Relaxed structures from a DFT study of Zn on Al's site in Al2O3 (R-3c)

They can include metastable forms, forms that only their symmetry keeps from distorting, and reference structures, such as a clean host or a free molecule. Many lattices were held, and may come from another functional. Learned potentials proposed many of the starting structures, and made any amorphous part.

A supercell with the defect (75 Al, 114 O and 1 Zn atoms, net moment 1 μB), relaxed in HSE06:
190
Lattice="4.7596 10.9917 -4.3321 7.1393 -9.6178 -4.3321 -11.8989 -1.374 -4.3321" pbc="T T T"
Al -0.002 0.003 -11.077
Al 0.001 -2.741 -10.591
Al -2.378 1.378 -10.596
Al 2.382 1.371 -10.59
O -3.102 -2.862 -9.752
O -0.729 -1.262 -9.755
O -3.312 0.009 -9.768
O -0.717 1.272 -9.772
O -3.114 -5.387 -9.749
O -0.923 -4.114 -9.734
O 1.651 -2.86 -9.746
O 4.033 -1.262 -9.747
O 1.461 -0.003 -9.749
O 6.218 0 -9.749
O 4.032 1.261 -9.747
O -3.109 2.859 -9.749
O 1.654 2.854 -9.747
O -0.925 4.12 -9.748
O -3.114 5.378 -9.745
Al -4.771 -5.503 -8.903
Al 0.004 -5.496 -8.897
Al 2.383 -1.375 -8.903
Al 7.139 -1.375 -8.905
Al -2.39 -1.345 -8.902
Al 0 2.748 -8.909
Al 4.76 2.748 -8.905
Al -4.76 2.751 -8.905
Al -2.39 6.865 -8.903
Al -4.759 -8.247 -8.424
Al -2.406 -4.155 -8.446
Al 2.383 -4.12 -8.422
Al -4.771 0.012 -8.437
Al 0.01 0.005 -8.437
Al 4.762 0.001 -8.423
Al 9.519 0.001 -8.428
Al -2.38 4.122 -8.423
Al 2.378 4.115 -8.421
Al -4.76 8.246 -8.421
O -3.878 -1.404 -7.656
O -1.645 -0.056 -7.666
O -3.834 -9.619 -7.586
O -6.412 -8.355 -7.587
O -1.652 -8.355 -7.58
O -4.033 -6.762 -7.582
O 0.726 -6.754 -7.578
O -6.218 -5.5 -7.585
O -1.462 -5.497 -7.58
O 3.303 -5.494 -7.579
O -4.034 -4.242 -7.584
O 0.732 -4.232 -7.575
O 5.491 -4.235 -7.58
O -1.601 -2.657 -7.63
O -6.413 -2.636 -7.58
O 3.115 -2.635 -7.583
O 7.867 -2.635 -7.582
O 0.932 -1.372 -7.583
O 5.684 -1.374 -7.582
O 10.443 -1.373 -7.584
O -6.412 -0.108 -7.582
O 3.114 -0.111 -7.579
O 7.869 -0.113 -7.585
O -4.035 1.488 -7.586
O 0.736 1.487 -7.585
O 5.49 1.489 -7.584
O 10.247 1.487 -7.589
O 3.305 2.747 -7.579
O -6.218 2.75 -7.579
O -1.454 2.754 -7.584
O 8.061 2.75 -7.589
O -4.033 4.011 -7.581
O 0.729 4.007 -7.579
O 5.487 4.012 -7.58
O -6.414 5.608 -7.576
O -1.656 5.604 -7.575
O 3.109 5.604 -7.58
O -3.84 6.87 -7.579
O 0.917 6.855 -7.558
O -6.411 8.133 -7.583
O -1.653 8.129 -7.578
O -4.029 9.73 -7.579
Al -2.371 1.369 -6.761
Al -7.14 -6.871 -6.738
Al -2.384 -6.874 -6.734
Al 2.378 -6.866 -6.735
Al -4.758 -2.753 -6.735
Al 0.042 -2.742 -6.706
Al 4.765 -2.749 -6.738
Al 9.515 -2.74 -6.748
Al -7.138 1.376 -6.736
Al 2.383 1.375 -6.737
Al 7.141 1.377 -6.747
Al -4.761 5.496 -6.737
Al -0.005 5.487 -6.733
Al 4.758 5.496 -6.736
Al -2.379 9.616 -6.737
Al 2.381 -9.615 -6.254
Al -4.764 -5.497 -6.253
Al -0.002 -5.495 -6.253
Al 4.761 -5.497 -6.258
Al -7.136 -1.374 -6.258
Al 2.394 -1.369 -6.255
Al 7.141 -1.371 -6.256
Al -9.519 2.748 -6.258
Al -4.758 2.748 -6.257
Al 0.002 2.744 -6.261
Al 4.76 2.751 -6.258
Al -2.379 6.869 -6.256
Al 2.373 6.867 -6.255
Al 7.138 6.87 -6.254
Zn -2.375 -1.38 -6.179
O 4.033 -9.73 -5.42
O 1.649 -8.131 -5.414
O 6.412 -8.134 -5.419
O -0.922 -6.87 -5.414
O 3.837 -6.868 -5.416
O -3.111 -5.625 -5.411
O 1.651 -5.609 -5.412
O 6.411 -5.612 -5.417
O -5.521 -4.029 -5.418
O -0.728 -4.006 -5.416
O 4.039 -4.012 -5.413
O -3.375 -2.856 -5.391
O 1.492 -2.761 -5.413
O -8.064 -2.745 -5.412
O 6.22 -2.747 -5.415
O -10.245 -1.484 -5.409
O -5.486 -1.486 -5.42
O -0.605 -1.498 -5.389
O 4.038 -1.486 -5.414
O -7.867 0.114 -5.414
O 1.669 0.117 -5.411
O 6.402 0.117 -5.429
O -3.152 0.198 -5.401
O -10.44 1.374 -5.416
O -5.69 1.38 -5.411
O -0.922 1.366 -5.423
O 3.842 1.378 -5.413
O -7.871 2.641 -5.412
O -3.107 2.648 -5.418
O 1.653 2.636 -5.414
O 6.408 2.642 -5.418
O -5.489 4.235 -5.412
O -0.726 4.231 -5.413
O 4.03 4.236 -5.413
O -3.303 5.497 -5.413
O 1.458 5.493 -5.407
O 6.215 5.497 -5.413
O -0.731 6.755 -5.41
O 4.029 6.758 -5.415
O 1.651 8.357 -5.416
O 6.412 8.354 -5.409
O 3.836 9.616 -5.418
Al 4.759 -8.243 -4.577
Al -2.381 -4.143 -4.565
Al 2.392 -4.129 -4.568
Al -9.518 0 -4.572
Al -4.786 -0.002 -4.559
Al 0.021 0.013 -4.566
Al 4.762 0 -4.571
Al -2.378 4.127 -4.573
Al 2.38 4.12 -4.572
Al 4.759 8.244 -4.574
Al 2.378 -6.87 -4.091
Al -4.763 -2.769 -4.088
Al 0.012 -2.745 -4.073
Al 4.761 -2.746 -4.089
Al -7.146 1.379 -4.09
Al -2.378 1.384 -4.085
Al 2.389 1.376 -4.091
Al 0.002 5.494 -4.09
Al 4.759 5.496 -4.089
O -1.655 -2.86 -3.256
O -4.031 -1.263 -3.259
O -1.455 -0.003 -3.259
O 3.108 -5.385 -3.249
O 0.925 -4.123 -3.244
O 3.114 -2.862 -3.243
O 0.743 -1.261 -3.228
O -6.221 0.002 -3.248
O 3.307 0.002 -3.246
O -4.034 1.267 -3.239
O 0.734 1.263 -3.249
O -1.648 2.861 -3.249
O 3.11 2.864 -3.247
O 0.925 4.121 -3.246
O 3.109 5.389 -3.243
Al -2.381 -1.375 -2.413
Al 2.389 -1.374 -2.399
Al 0.003 2.747 -2.405
Al 0.005 -0.004 -1.922
